Relaxed crystal structures

TiV5C4 (C2/m), relaxed in PBEsol:
{"group": "C2/m", "cell": {"a": 12.598, "b": 2.908, "c": 5.843, "beta": 105.94}, "sites": [["Ti", "2a", 0, 0, 0], ["V", "2c", 0, 0, 0.5], ["V", "4i", 0.3284, 0, 0.6719], ["V", "4i", 0.3366, 0, 0.149], ["C", "4i", 0.1723, 0, 0.0944], ["C", "4i", 0.4934, 0, 0.7355]]}
